Relaxed structures from a DFT study of these cases:
- Al on Ga's site with added H near the interface of amorphous Al2O3 on amorphous InGaZnO4
- Al on Ga's site near the interface of amorphous Al2O3 on amorphous InGaZnO4

They can include metastable forms and reference structures, such as a clean host or a free molecule. Learned potentials proposed many of the starting structures, and made any amorphous part.

A periodic cell (Al53Ga19In20O158Zn20, charge -1, net moment 1 μB), relaxed in HSE06:
270
Lattice="11 0 0 0 11 0 0 0 25.6374" pbc="T T T"
O 7.579 9.464 0.199
O 0.271 9.903 0.2
Ga 8.3 3.756 0.295
In 2.576 3.947 0.479
O 5.691 7.186 0.614
Zn 6.929 0.232 0.655
Zn 3.552 0.546 0.669
In 9.409 9.071 1.036
Ga 5.68 5.302 1.059
O 8.97 5.329 1.068
In 3.57 7.516 1.056
O 1.385 7.706 1.098
O 5.828 3.22 1.153
In 10.949 6.127 1.154
O 3.828 5.396 1.258
O 3.054 2.211 1.627
O 9.08 2.682 1.593
Zn 10.988 2.876 1.611
O 3.337 9.801 1.561
O 0.384 0.945 1.705
Zn 1.458 9.641 1.81
O 0.923 4.463 2.168
O 5.798 0.289 2.297
O 8.798 10.57 2.445
O 9.658 7.531 2.503
Ga 5.803 2.108 2.555
O 6.369 5.554 2.838
Zn 8.432 5.802 2.936
Ga 10.364 0.281 3.072
O 4.281 7.694 3.058
Ga 2.838 2.019 3.428
Zn 8.855 2.852 3.509
O 0.406 9.715 3.474
In 4.261 9.871 3.452
O 1.065 6.705 3.679
O 7.163 2.048 3.792
O 4.595 2.66 3.872
Ga 10.747 7.965 3.94
Zn 4.994 4.672 3.979
Ga 1.346 4.863 3.961
O 2.892 0.338 4.101
In 7.374 10.908 4.113
O 9.311 4.544 4.247
Zn 2.878 7.107 4.267
In 6.004 7.323 4.28
O 1.629 2.999 4.355
O 6.024 9.38 4.378
O 10.111 1.452 4.462
O 3.207 5.171 4.56
O 7.893 6.883 4.972
Zn 1.603 10.177 5.032
O 2.966 8.826 5.119
Ga 5.683 2.4 5.503
O 6.165 4.198 5.52
O 8.748 10.067 5.467
Zn 0.122 2.964 5.674
O 10.622 8.105 5.732
O 6.547 0.866 5.917
O 0.854 4.917 5.88
In 8.249 4.992 5.948
O 5.046 6.838 6.117
In 2.78 4.049 6.388
In 9.764 0.537 6.468
In 8.635 8.223 6.53
O 4.123 2.326 6.59
Zn 0.266 6.542 6.733
O 0.824 10.741 6.731
In 3.856 8.297 6.933
O 9.72 2.605 7.025
Zn 2.72 0.942 7.128
O 1.483 2.546 7.195
O 4.143 10.396 7.312
Zn 5.631 5.395 7.372
O 9.374 6.313 7.367
O 1.72 7.701 7.622
In 6.356 10.82 7.658
O 7.417 4.432 7.781
O 7.043 8.816 7.771
Ga 0.814 9.318 7.934
O 3.992 4.498 8.018
O 8.427 0.422 8.131
In 8.075 2.552 8.491
Ga 4.41 2.716 8.562
O 6.07 1.869 8.658
O 10.134 9.074 8.688
In 0.233 3.028 8.819
Zn 8.532 5.521 9.012
O 4.19 8.322 9.034
O 3.325 1.175 9.135
Ga 3.879 10.221 9.204
O 5.921 6.112 9.275
O 1.971 9.778 9.37
O 10.947 1.122 9.613
O 9.413 3.792 9.63
Zn 2.253 7.609 9.586
In 6.303 8.139 9.609
O 5.693 10.355 9.816
O 1.679 3.905 10.009
In 9.357 10.899 9.962
Zn 1.654 0.519 10.168
Ga 9.982 7.91 10.178
O 8.318 7.06 10.253
O 4.525 3.435 10.381
Ga 4.699 5.296 10.36
O 0.492 6.941 10.422
Zn 6.137 1.213 10.562
O 8.082 1.478 10.596
O 3.215 6.429 10.775
Ga 2.869 3.021 11.178
O 9.738 9.371 11.348
In 1.234 5.35 11.597
O 2.181 1.428 11.748
In 9.18 2.847 11.693
O 3.371 9.359 11.881
O 5.435 5.926 12.029
Zn 7.528 6.288 12.006
Ga 4.212 7.513 12.014
O 5.864 8.469 12.103
O 10.935 3.723 12.182
O 5.276 1.193 12.267
O 8.138 4.528 12.423
Zn 5.002 10.313 12.447
O 2.845 4.254 12.515
O 10.148 1.163 12.851
Ga 0.972 1.302 13.114
Ga 9.751 8.912 13.138
O 8.216 7.798 13.277
Zn 4.357 4.889 13.435
Ga 2.261 9.116 13.351
O 3.227 7.339 13.534
O 0.526 8.269 13.455
Ga 5.949 2.037 13.712
O 0.624 5.585 13.683
O 7.795 2.194 13.835
Al 6.643 8.45 13.772
Al 0.007 3.986 13.927
O 5.879 3.84 14.028
O 1.532 10.766 13.953
Al 7.77 4.054 14.078
O 6.304 10.138 14.118
O 1.026 2.627 14.365
O 9.509 9.934 14.625
Al 0.664 6.968 14.672
In 9.312 1.054 14.815
O 9.488 3.861 14.859
O 7.484 5.563 15.059
O 3.111 9.229 15.118
O 5.781 7.619 15.186
Al 3.647 7.507 15.334
O 5.329 1.44 15.391
O 4.146 5.707 15.359
O 10.213 7.224 15.622
Al 1.958 10.438 15.687
Al 6.209 10.924 15.682
Al 5.845 5.688 15.825
O 1.985 6.765 15.78
O 3.088 3.409 15.869
Al 1.406 2.54 16.126
Al 2.496 5.057 16.136
Al 8.65 6.485 16.069
Al 9.847 8.963 16.076
O 7.84 0.305 16.246
O 2.246 1.01 16.325
O 10.54 1.88 16.444
Al 4.61 2.752 16.43
O 0.715 4.27 16.391
O 8.21 8.237 16.394
O 0.48 9.656 16.398
Al 9.853 3.579 16.686
O 5.757 4.096 16.781
O 5.542 9.751 16.802
Al 6.52 8.216 16.922
O 8.084 2.799 17.237
O 8.929 5.136 17.212
O 3.978 7.677 17.293
O 6.653 6.393 17.359
Al 7.293 4.308 17.621
O 2.735 10.166 17.7
Al 7.912 1.151 17.789
O 4.303 1.924 17.942
O 2.604 5.227 17.9
Al 4.204 9.319 17.851
O 1.543 2.544 18.115
Al 0.992 9.577 18.107
Al 2.64 1.05 18.164
Al 2.76 6.894 18.346
O 10.294 3.489 18.531
Al 1.127 4.327 18.5
O 1.387 7.945 18.579
O 10.196 9.083 18.572
O 6.496 0.532 18.655
Al 10.898 1.793 18.7
O 6.734 8.491 18.711
O 9.337 0.808 18.765
O 0.098 5.754 18.846
O 0.867 0.192 18.861
Al 7.202 6.781 19.14
Al 9.458 5.042 19.212
O 7.456 4.736 19.328
O 8.935 6.827 19.341
Al 10.693 7.427 19.272
Al 5.123 1.497 19.48
O 4.557 9.348 19.632
Al 9.492 10.295 19.659
Al 6.387 9.961 19.791
O 3.351 0.869 19.895
O 3.475 6.763 19.959
O 1.838 4.274 20.302
O 5.955 6.386 20.349
O 0.442 1.898 20.487
O 5.989 2.796 20.451
O 8 10.165 20.502
Al 0.971 0.186 20.742
Al 4.858 7.763 20.747
Al 6.151 4.619 20.777
O 2.059 9.746 20.846
O 5.58 0.346 20.884
O 9.772 4.705 20.94
Al 2.94 5.468 21.021
O 0.113 7.456 20.994
Al 3.753 10.447 20.954
O 10.438 10.362 21.097
Al 1.304 3.031 21.441
O 6.212 8.781 21.45
O 4.365 4.56 21.608
Al 6.6 1.66 21.811
Al 0.07 5.769 21.802
Al 1.664 8.161 21.764
O 3.626 8.28 21.999
O 1.844 6.285 22.142
Al 7.595 9.62 22.13
O 8.26 2.344 22.238
O 7.183 4.852 22.292
Al 8.868 4.202 22.383
O 2.682 2.456 22.474
O 1.005 0.432 22.551
O 0.458 3.994 22.626
O 3.866 10.943 22.751
Al 4.137 3.362 22.894
Al 10.605 10.225 22.88
O 6.995 0.105 23
O 9.055 9.069 22.986
O 5.604 2.395 23.112
O 9.789 5.935 23.075
Al 2.468 0.862 23.301
O 0.755 8.83 23.262
O 5.034 6.454 23.558
Al 4.15 7.918 23.622
Al 6.575 5.758 23.697
Al 5.352 10.839 23.72
Al 9.282 7.454 23.751
Al 8.7 1.726 23.856
O 9.985 0.528 24.168
O 9.313 3.544 24.179
O 7.582 7.158 24.173
O 5.368 9.132 24.228
Al 0.099 3.929 24.313
O 4.051 3.472 24.658
O 2.831 8.044 24.746
O 2.149 0.547 24.959
Al 5.709 2.646 25.006
Al 1.041 8.38 24.997
O 6.686 4.609 25.084
O 5.195 0.814 25.203
O 7.501 1.962 25.16
O 0.992 5.128 25.211
O 10.263 7.654 25.214
Al 6.559 8.217 25.175
O 0.564 2.563 25.314
Al 0.436 0.737 25.48

A periodic cell (Al53Ga19HIn20O158Zn20, charge +1), relaxed in r2SCAN:
271
Lattice="11 0 0 0 11 0 0 0 25.6374" pbc="T T T"
O 7.571 9.475 0.223
O 0.27 9.906 0.242
Ga 8.302 3.747 0.306
In 2.577 3.944 0.494
Zn 6.939 0.244 0.684
Zn 3.538 0.535 0.67
O 5.709 7.185 0.667
In 9.405 9.08 1.05
Ga 5.695 5.298 1.075
O 8.975 5.321 1.096
In 3.582 7.512 1.078
O 1.391 7.711 1.137
O 5.841 3.223 1.178
In 10.951 6.136 1.163
O 3.84 5.382 1.325
O 3.079 2.195 1.65
O 9.078 2.658 1.61
Zn 10.984 2.886 1.626
O 3.332 9.82 1.613
O 0.404 0.963 1.737
Zn 1.455 9.634 1.84
O 0.928 4.46 2.186
O 5.826 0.286 2.37
O 9.626 7.543 2.544
O 8.78 10.599 2.463
Ga 5.791 2.12 2.579
O 6.399 5.555 2.87
Zn 8.449 5.807 2.947
Ga 10.353 0.307 3.078
O 4.301 7.7 3.091
Ga 2.839 2.026 3.443
Zn 8.847 2.885 3.503
O 0.382 9.731 3.494
In 4.261 9.884 3.502
O 1.025 6.716 3.71
O 7.151 2.108 3.838
O 4.591 2.696 3.903
Zn 4.986 4.704 3.968
Ga 1.316 4.878 3.97
Ga 10.714 7.989 3.98
In 7.36 10.916 4.12
O 2.912 0.38 4.208
Zn 2.851 7.125 4.231
O 9.373 4.553 4.257
In 6.039 7.323 4.29
O 1.648 3.018 4.394
O 10.103 1.476 4.482
O 6.01 9.385 4.483
O 3.202 5.204 4.565
O 7.929 6.891 5.025
Zn 1.572 10.199 5.027
O 2.916 8.829 5.107
Ga 5.737 2.444 5.494
O 6.183 4.253 5.546
O 8.736 10.066 5.489
Zn 0.11 2.967 5.662
O 10.652 8.149 5.788
O 6.567 0.894 5.934
O 0.842 4.923 5.904
In 8.33 4.989 5.978
O 5.065 6.842 6.136
In 2.777 4.054 6.347
In 9.739 0.569 6.468
O 4.153 2.397 6.612
In 8.656 8.237 6.597
Zn 0.298 6.553 6.748
O 0.791 10.77 6.719
In 3.836 8.3 6.903
Zn 2.726 0.938 7.042
O 9.707 2.664 7.021
O 1.499 2.55 7.193
Zn 5.73 5.422 7.315
O 4.111 10.413 7.252
O 9.425 6.312 7.404
O 1.721 7.688 7.64
In 6.36 10.818 7.649
O 7.444 4.478 7.818
O 7.045 8.806 7.821
Ga 0.777 9.3 7.868
O 3.992 4.583 8.037
O 8.437 0.435 8.143
In 8.102 2.582 8.533
Ga 4.405 2.664 8.548
O 6.094 1.921 8.636
O 10.114 9.065 8.679
In 0.262 3.079 8.813
O 4.156 8.331 9
O 3.3 1.174 9.075
Zn 8.574 5.534 9.054
Ga 3.844 10.238 9.155
O 1.918 9.81 9.303
O 5.89 6.105 9.364
O 10.932 1.174 9.603
O 9.468 3.829 9.666
Zn 2.251 7.725 9.653
In 6.272 8.155 9.655
O 5.654 10.447 9.715
Ga 4.337 5.263 9.804
O 1.721 3.97 10.026
In 9.364 10.918 9.987
Zn 1.65 0.565 10.093
Ga 9.999 7.926 10.201
O 4.482 3.461 10.333
O 8.354 7.047 10.273
Zn 6.139 1.254 10.524
O 0.543 6.994 10.467
O 8.08 1.513 10.583
O 3.288 6.431 10.796
Ga 2.893 3.051 11.247
O 9.701 9.384 11.359
In 1.155 5.318 11.638
O 3.285 9.356 11.64
O 2.203 1.422 11.7
In 9.219 2.816 11.746
O 5.851 8.639 11.752
Zn 7.66 6.297 12.047
Ga 4.254 7.547 11.972
O 5.216 1.217 12.19
O 10.998 3.625 12.297
Zn 4.964 10.338 12.256
O 8.153 4.521 12.4
O 2.887 4.318 12.559
O 10.147 1.002 12.779
O 5.662 6.489 12.815
Ga 0.959 1.239 13.031
Ga 2.083 9.078 13.017
Ga 9.626 8.975 13.183
O 8.131 7.847 13.273
Zn 4.452 4.959 13.394
O 0.425 8.269 13.376
O 3.219 7.618 13.531
Al 6.398 8.139 13.628
Ga 5.928 2.013 13.652
O 7.788 2.138 13.715
O 0.554 5.612 13.655
O 1.677 10.682 13.858
O 5.888 3.809 13.961
Al 0.093 3.965 14.107
Al 7.758 4.032 14.053
O 5.952 9.898 14.078
O 1.014 2.451 14.351
Al 0.618 7.001 14.651
O 9.551 9.942 14.724
In 9.323 1.072 14.8
O 9.441 3.724 14.84
H 4.132 9.702 14.835
O 7.487 5.545 15.05
O 5.299 1.378 15.315
O 4.106 5.68 15.321
O 5.712 7.566 15.302
O 3.367 9.336 15.318
Al 3.677 7.471 15.375
Al 1.969 10.448 15.617
Al 6.177 10.838 15.598
O 1.986 6.815 15.709
O 10.212 7.226 15.653
O 3.086 3.384 15.838
Al 5.827 5.682 15.817
O 0.686 4.257 16.023
Al 1.437 2.508 16.098
Al 2.458 5.044 16.064
Al 8.639 6.482 16.074
O 7.781 0.315 16.163
Al 9.864 8.953 16.218
O 2.273 0.976 16.309
O 0.6 9.579 16.338
Al 4.61 2.715 16.387
O 8.199 8.219 16.415
O 10.555 1.854 16.491
Al 9.799 3.541 16.677
O 5.75 4.069 16.73
O 5.566 9.738 16.829
Al 6.524 8.188 16.944
O 8.068 2.79 17.233
O 8.941 5.118 17.196
O 3.945 7.642 17.327
O 6.66 6.337 17.381
Al 7.271 4.318 17.613
Al 7.869 1.124 17.745
O 2.503 5.208 17.838
O 2.777 10.174 17.777
O 4.322 1.908 17.917
Al 4.223 9.29 17.878
O 1.556 2.567 18.053
Al 1.057 9.574 18.074
Al 2.664 1.045 18.16
Al 2.732 6.854 18.37
O 10.167 9.082 18.41
O 10.329 3.494 18.491
Al 10.88 1.765 18.616
O 1.374 7.938 18.584
O 6.49 0.509 18.658
O 9.31 0.78 18.709
Al 1.162 4.286 18.654
O 6.724 8.461 18.73
O 0.856 0.185 18.814
O 0.122 5.729 18.884
Al 9.457 5.029 19.206
Al 7.204 6.756 19.16
O 7.473 4.722 19.332
O 8.947 6.827 19.318
Al 10.696 7.417 19.253
Al 5.132 1.5 19.476
Al 9.479 10.269 19.605
O 4.562 9.327 19.662
Al 6.386 9.945 19.801
O 3.347 0.9 19.904
O 3.462 6.714 19.969
O 0.442 1.9 20.428
O 1.882 4.225 20.35
O 5.953 6.366 20.367
O 5.993 2.789 20.46
O 8.008 10.134 20.496
Al 0.971 0.184 20.701
Al 6.157 4.605 20.799
Al 4.853 7.746 20.764
O 2.075 9.753 20.844
O 5.578 0.337 20.888
O 9.768 4.702 20.937
O 0.105 7.475 20.984
O 10.454 10.321 21.038
Al 3.764 10.47 20.952
Al 2.949 5.454 21.083
Al 1.286 2.977 21.476
O 6.209 8.76 21.481
O 4.378 4.554 21.654
Al 6.603 1.647 21.823
Al 0.048 5.78 21.804
Al 1.666 8.164 21.768
O 3.609 8.226 22.017
Al 7.601 9.603 22.137
O 1.812 6.269 22.16
O 8.269 2.329 22.251
O 7.192 4.839 22.31
Al 8.878 4.18 22.391
O 0.984 0.458 22.516
O 2.68 2.441 22.507
O 0.422 3.957 22.633
Al 10.604 10.222 22.848
O 3.866 10.922 22.764
Al 4.138 3.343 22.923
O 6.999 0.091 23.013
O 9.07 9.067 22.988
O 5.607 2.374 23.135
O 9.788 5.931 23.089
Al 2.456 0.833 23.3
O 0.769 8.849 23.27
O 5.03 6.436 23.62
Al 4.146 7.905 23.643
Al 6.583 5.751 23.712
Al 5.353 10.826 23.745
Al 9.282 7.452 23.766
Al 8.699 1.705 23.873
O 9.998 0.518 24.181
O 9.311 3.532 24.211
O 7.584 7.158 24.198
Al 0.099 3.927 24.33
O 5.358 9.121 24.259
O 4.06 3.463 24.691
O 2.83 8.048 24.775
O 2.137 0.517 24.962
Al 5.713 2.634 25.028
Al 1.044 8.391 25.011
O 6.697 4.602 25.104
O 5.197 0.8 25.242
O 7.501 1.944 25.186
O 0.997 5.139 25.217
O 10.27 7.655 25.232
Al 6.559 8.215 25.201
O 0.584 2.568 25.343
Al 0.432 0.735 25.496

A periodic cell (Al53Ga19HIn20O158Zn20, charge +1), relaxed in r2SCAN:
271
Lattice="11 0 0 0 11 0 0 0 25.6374" pbc="T T T"
O 7.57 9.473 0.226
O 0.271 9.907 0.246
Ga 8.301 3.741 0.302
In 2.578 3.945 0.493
Zn 6.936 0.241 0.688
Zn 3.539 0.535 0.676
O 5.712 7.183 0.668
Ga 5.696 5.297 1.073
O 8.979 5.318 1.08
In 3.586 7.514 1.081
O 1.393 7.711 1.138
In 9.404 9.08 1.053
O 5.842 3.223 1.178
In 10.952 6.137 1.157
O 3.842 5.382 1.328
O 9.075 2.659 1.615
Zn 10.981 2.889 1.626
O 3.331 9.823 1.623
O 0.402 0.966 1.739
O 3.078 2.195 1.651
Zn 1.454 9.632 1.842
O 0.925 4.465 2.182
O 5.823 0.285 2.373
O 9.619 7.539 2.546
O 8.777 10.596 2.471
Ga 5.79 2.118 2.577
O 6.406 5.56 2.87
Zn 8.449 5.8 2.926
Ga 10.35 0.311 3.077
O 4.31 7.704 3.093
Ga 2.839 2.029 3.445
Zn 8.844 2.885 3.508
O 0.374 9.729 3.49
In 4.263 9.889 3.51
O 1.025 6.725 3.707
O 7.147 2.108 3.84
O 4.591 2.701 3.897
Zn 4.989 4.708 3.964
Ga 1.316 4.887 3.963
Ga 10.704 7.986 3.984
In 7.364 10.918 4.133
O 2.91 0.387 4.225
O 9.365 4.563 4.248
Zn 2.853 7.131 4.225
In 6.048 7.329 4.294
O 1.646 3.025 4.389
O 10.1 1.476 4.483
O 6.012 9.391 4.491
O 3.204 5.211 4.557
Zn 1.565 10.186 5.017
O 7.929 6.917 5.057
O 2.921 8.831 5.109
Ga 5.743 2.445 5.486
O 6.183 4.256 5.543
O 8.736 10.071 5.513
Zn 0.104 2.978 5.655
O 10.662 8.162 5.792
O 6.581 0.904 5.947
O 0.839 4.934 5.893
In 8.332 5.006 5.972
O 5.072 6.842 6.139
In 2.774 4.06 6.332
In 9.747 0.574 6.479
O 4.143 2.392 6.584
In 8.667 8.254 6.634
Zn 0.311 6.564 6.747
O 0.81 10.777 6.716
In 3.842 8.293 6.906
Zn 2.707 0.945 6.993
O 9.703 2.666 7.011
O 1.488 2.567 7.177
O 4.141 10.416 7.223
Zn 5.733 5.416 7.311
O 9.438 6.321 7.404
O 1.739 7.694 7.64
In 6.364 10.837 7.673
O 7.453 4.485 7.811
O 7.051 8.836 7.877
Ga 0.783 9.3 7.859
O 3.995 4.567 8.025
O 8.438 0.439 8.158
In 8.107 2.589 8.517
Ga 4.384 2.654 8.517
O 6.086 1.926 8.612
O 10.114 9.061 8.65
In 0.279 3.088 8.817
O 3.261 1.181 9.026
Zn 8.595 5.533 9.042
O 4.168 8.358 9.006
Ga 3.825 10.265 9.097
O 1.924 9.813 9.302
O 5.882 6.091 9.356
O 10.925 1.175 9.582
O 9.479 3.834 9.651
Zn 2.252 7.75 9.68
In 6.263 8.129 9.679
Ga 4.335 5.235 9.795
O 5.579 10.503 9.799
O 1.74 3.978 10.019
In 9.352 10.941 10.014
Zn 1.633 0.558 10.1
Ga 10.006 7.929 10.175
O 4.488 3.424 10.32
O 8.358 7.045 10.258
O 0.538 6.984 10.443
Zn 6.115 1.39 10.532
O 8.062 1.55 10.572
O 3.29 6.413 10.758
Ga 2.884 3.046 11.245
O 9.711 9.38 11.338
O 2.206 1.413 11.694
In 9.24 2.83 11.726
In 1.189 5.347 11.651
O 3.263 9.278 11.735
O 5.849 8.644 11.796
Zn 4.889 10.362 11.933
Zn 7.713 6.264 12.02
Ga 4.229 7.509 11.982
O 5.218 1.202 12.205
O 0.012 3.648 12.269
O 8.139 4.487 12.403
O 2.896 4.312 12.549
O 10.129 1.038 12.742
O 5.699 6.451 12.772
Ga 0.952 1.23 13.033
O 8.16 7.835 13.243
Ga 9.691 8.953 13.158
Ga 2.226 9.075 13.28
Zn 4.424 4.98 13.431
O 0.469 8.275 13.423
O 3.183 7.361 13.492
Al 6.421 8.027 13.586
Ga 5.901 2.004 13.674
O 0.527 5.609 13.653
O 7.757 2.116 13.753
O 1.576 10.722 13.897
O 5.865 3.803 13.967
Al 0.076 3.965 14.086
Al 7.739 4.011 14.061
O 5.873 9.887 14.177
O 0.998 2.467 14.338
H 4.932 9.685 14.442
Al 0.608 6.986 14.659
O 9.491 9.951 14.666
In 9.333 1.082 14.789
O 9.432 3.71 14.831
O 7.479 5.534 15.053
O 3.242 9.253 15.064
Al 3.625 7.478 15.345
O 5.731 7.557 15.271
O 5.293 1.397 15.354
O 4.103 5.679 15.359
O 10.185 7.225 15.637
Al 2.01 10.413 15.642
O 1.954 6.778 15.737
Al 6.167 10.904 15.731
O 3.07 3.384 15.832
Al 5.82 5.682 15.828
O 0.662 4.244 16.042
Al 1.423 2.495 16.085
Al 2.443 5.035 16.078
Al 8.622 6.484 16.085
Al 9.839 8.965 16.139
O 7.801 0.303 16.197
O 2.272 0.977 16.305
O 0.535 9.612 16.342
Al 4.591 2.737 16.405
O 8.188 8.235 16.411
O 10.548 1.846 16.488
Al 9.819 3.548 16.671
O 5.749 4.071 16.748
O 5.522 9.724 16.836
Al 6.51 8.188 16.935
O 8.075 2.786 17.236
O 8.941 5.116 17.198
O 3.935 7.636 17.306
O 6.668 6.348 17.374
Al 7.278 4.307 17.616
O 2.75 10.141 17.689
Al 7.895 1.131 17.771
O 4.311 1.911 17.922
O 2.503 5.191 17.85
Al 4.191 9.267 17.888
Al 2.648 1.035 18.145
O 1.549 2.562 18.054
Al 1.01 9.564 18.063
Al 2.72 6.846 18.355
O 10.328 3.491 18.498
O 10.174 9.079 18.483
O 6.487 0.508 18.643
Al 10.889 1.762 18.623
O 1.373 7.936 18.581
O 9.323 0.782 18.738
Al 1.156 4.279 18.658
O 6.716 8.463 18.725
O 0.877 0.181 18.817
O 0.122 5.728 18.897
Al 9.457 5.026 19.21
Al 7.202 6.759 19.158
O 7.468 4.717 19.332
O 8.943 6.82 19.324
Al 10.693 7.42 19.267
Al 5.124 1.494 19.473
Al 9.477 10.268 19.634
O 4.546 9.321 19.659
Al 6.38 9.94 19.799
O 3.345 0.871 19.886
O 3.459 6.713 19.958
O 0.448 1.895 20.434
O 1.881 4.218 20.353
O 5.95 6.364 20.362
O 5.988 2.782 20.459
O 7.997 10.139 20.504
Al 0.973 0.18 20.708
Al 6.156 4.601 20.794
Al 4.846 7.739 20.76
O 5.574 0.332 20.882
O 9.766 4.696 20.942
O 2.071 9.745 20.855
O 0.1 7.47 20.999
Al 3.759 10.46 20.957
Al 2.948 5.451 21.074
O 10.449 10.335 21.062
Al 1.29 2.973 21.48
O 6.201 8.757 21.475
O 4.379 4.554 21.649
Al 6.599 1.641 21.822
Al 0.049 5.772 21.808
Al 1.662 8.158 21.773
O 3.609 8.22 22.018
Al 7.593 9.597 22.14
O 1.815 6.264 22.159
O 8.265 2.324 22.252
O 7.19 4.836 22.308
Al 8.874 4.174 22.391
O 0.99 0.458 22.526
O 2.688 2.437 22.506
O 0.426 3.954 22.636
O 3.868 10.919 22.767
Al 4.14 3.347 22.922
Al 10.605 10.224 22.861
O 6.993 0.088 23.014
O 9.064 9.065 22.994
O 5.607 2.373 23.135
O 9.791 5.925 23.097
Al 2.461 0.834 23.306
O 0.768 8.847 23.277
O 5.029 6.431 23.624
Al 4.147 7.9 23.644
Al 6.583 5.748 23.71
Al 5.352 10.822 23.75
Al 9.284 7.449 23.767
Al 8.698 1.702 23.873
O 9.998 0.517 24.188
O 9.311 3.526 24.209
O 7.585 7.154 24.198
Al 0.098 3.929 24.33
O 5.36 9.116 24.259
O 4.061 3.464 24.691
O 2.833 8.05 24.779
O 2.14 0.519 24.968
Al 5.713 2.634 25.026
Al 1.046 8.391 25.014
O 6.697 4.598 25.102
O 5.196 0.799 25.245
O 7.501 1.941 25.187
O 1 5.141 25.215
O 10.269 7.656 25.236
Al 6.561 8.211 25.201
O 0.584 2.57 25.346
Al 0.434 0.737 25.5
